Relaxed structures: P-62m Yb3Si5(10-10) on R-3m Ge4As2Te7(0001)

1 cell of Yb3Si5(10-10) on 2 of Ge4As2Te7(0001), with [0001] along [1-210]; the film is strained by +4.7% and −1.3% in the plane and −0.2% along its normal. The learned potential PET-MAD placed the film on the substrate, for up to three pairs of terminations. DFT then relaxed up to 6 Å on each side of the interface, with the rest of the substrate held and the rest of the film rigid, and the same atoms of each slab alone.

The interface (4 As, 8 Ge, 10 Si, 14 Te and 6 Yb atoms), relaxed in r2SCAN+rVV10:
42
Lattice="4.1423 0 0 0 7.1746 0 0 0 46.08" pbc="T T F"
Te 0.001 0.001 6.657
Te 2.073 3.588 6.657
As 0.001 2.392 8.194
As 2.072 5.979 8.194
Te 2.075 1.198 10.03
Te 0.004 4.785 10.03
Ge 0 0 11.694
Ge 2.071 3.587 11.694
Te 0 2.392 13.49
Te 2.071 5.979 13.49
Ge 2.071 1.196 15.203
Ge 0 4.783 15.203
Te 0 0 16.963
Te 2.071 3.587 16.963
Ge 0 2.392 18.724
Ge 2.071 5.979 18.724
Te 2.071 1.196 20.437
Te 0 4.783 20.437
Ge 0 0 22.233
Ge 2.071 3.587 22.233
Te 0 2.387 23.958
Te 2.071 6.001 23.952
As 0 4.714 25.458
As 2.071 1.006 26.051
Te 2.072 3.637 27.351
Te 0 7.155 27.613
Si 2.073 5.257 29.441
Yb 0.002 2.73 29.452
Si 2.073 1.438 31.121
Si 2.073 3.876 31.331
Yb 0.002 6.245 31.264
Yb 0.002 2.609 33.129
Si 2.074 0.251 33.15
Si 2.073 4.999 33.382
Si 2.073 1.615 35.078
Yb 0.002 6.357 35.088
Yb 0 2.887 37.046
Si 2.074 0.44 37.117
Si 2.07 5.23 37.093
Si 2.065 1.701 39.114
Si 2.072 4.08 39.15
Yb 0.001 6.45 39.169

The strained slab of P-62m Yb3Si5(10-10) alone (10 Si and 6 Yb atoms), relaxed in r2SCAN+rVV10:
16
Lattice="4.1423 0 0 0 7.1746 0 0 0 24" pbc="T T F"
Si 2.078 4.907 7.173
Yb 0.007 2.83 7.324
Si 2.078 1.431 8.986
Yb 0.007 6.159 9.064
Si 2.078 3.856 9.205
Si 2.078 0.149 10.996
Yb 0.007 2.541 11.029
Si 2.079 4.931 11.271
Si 2.078 1.459 12.967
Yb 0.007 6.2 12.977
Yb 0.005 2.731 14.935
Si 2.079 0.283 15.006
Si 2.075 5.074 14.982
Si 2.07 1.544 17.003
Si 2.077 3.923 17.039
Yb 0.006 6.293 17.058

The interface (4 As, 8 Ge, 10 Si, 14 Te and 6 Yb atoms), relaxed in r2SCAN+rVV10:
42
Lattice="4.1423 0 0 0 7.1746 0 0 0 48" pbc="T T F"
Te 0.001 0.001 7.371
Te 2.073 3.588 7.371
As 0.001 2.392 8.908
As 2.072 5.979 8.908
Te 2.075 1.198 10.743
Te 0.004 4.785 10.743
Ge 0 0 12.408
Ge 2.071 3.587 12.408
Te 0 2.392 14.204
Te 2.071 5.979 14.204
Ge 2.071 1.196 15.917
Ge 0 4.783 15.917
Te 0 0 17.677
Te 2.071 3.587 17.677
Ge 0 2.392 19.438
Ge 2.071 5.979 19.438
Te 2.071 1.196 21.15
Te 0 4.783 21.15
Ge 0 0 22.946
Ge 2.071 3.587 22.946
Te 2.072 5.914 24.578
Te 0.001 2.327 24.69
As 2.067 1.388 26.396
As 0.002 4.873 26.502
Te 2.071 3.636 27.963
Te 0.004 7.132 28.367
Si 0.003 3.837 30.615
Yb 2.075 6.208 30.626
Si 0.006 1.477 30.702
Yb 2.076 2.65 32.588
Si 0.004 5.056 32.588
Si 0.004 0.302 32.732
Si 0.005 3.746 34.541
Yb 2.076 6.13 34.563
Si 0.007 0.196 36.401
Yb 2.076 2.57 36.411
Si 0.005 5.015 36.509
Si 0.006 1.328 38.459
Si 0.002 3.719 38.493
Yb 2.078 6.146 38.64
Yb 2.078 2.518 40.392
Si 0.003 0.365 40.53

The strained slab of P-62m Yb3Si5(10-10) alone (10 Si and 6 Yb atoms), relaxed in r2SCAN+rVV10:
16
Lattice="4.1423 0 0 0 7.1746 0 0 0 24" pbc="T T F"
Si 0.013 1.113 7.136
Si 0.012 3.542 7.099
Yb 2.083 5.973 7.213
Yb 2.084 2.382 9.066
Si 0.012 4.769 9.094
Si 0.012 0.02 9.263
Si 0.012 3.497 11.065
Yb 2.083 5.89 11.097
Yb 2.082 2.317 12.948
Si 0.013 7.118 12.938
Si 0.011 4.762 13.046
Si 0.012 1.075 14.996
Si 0.009 3.466 15.03
Yb 2.084 5.893 15.177
Yb 2.084 2.265 16.929
Si 0.009 0.112 17.067
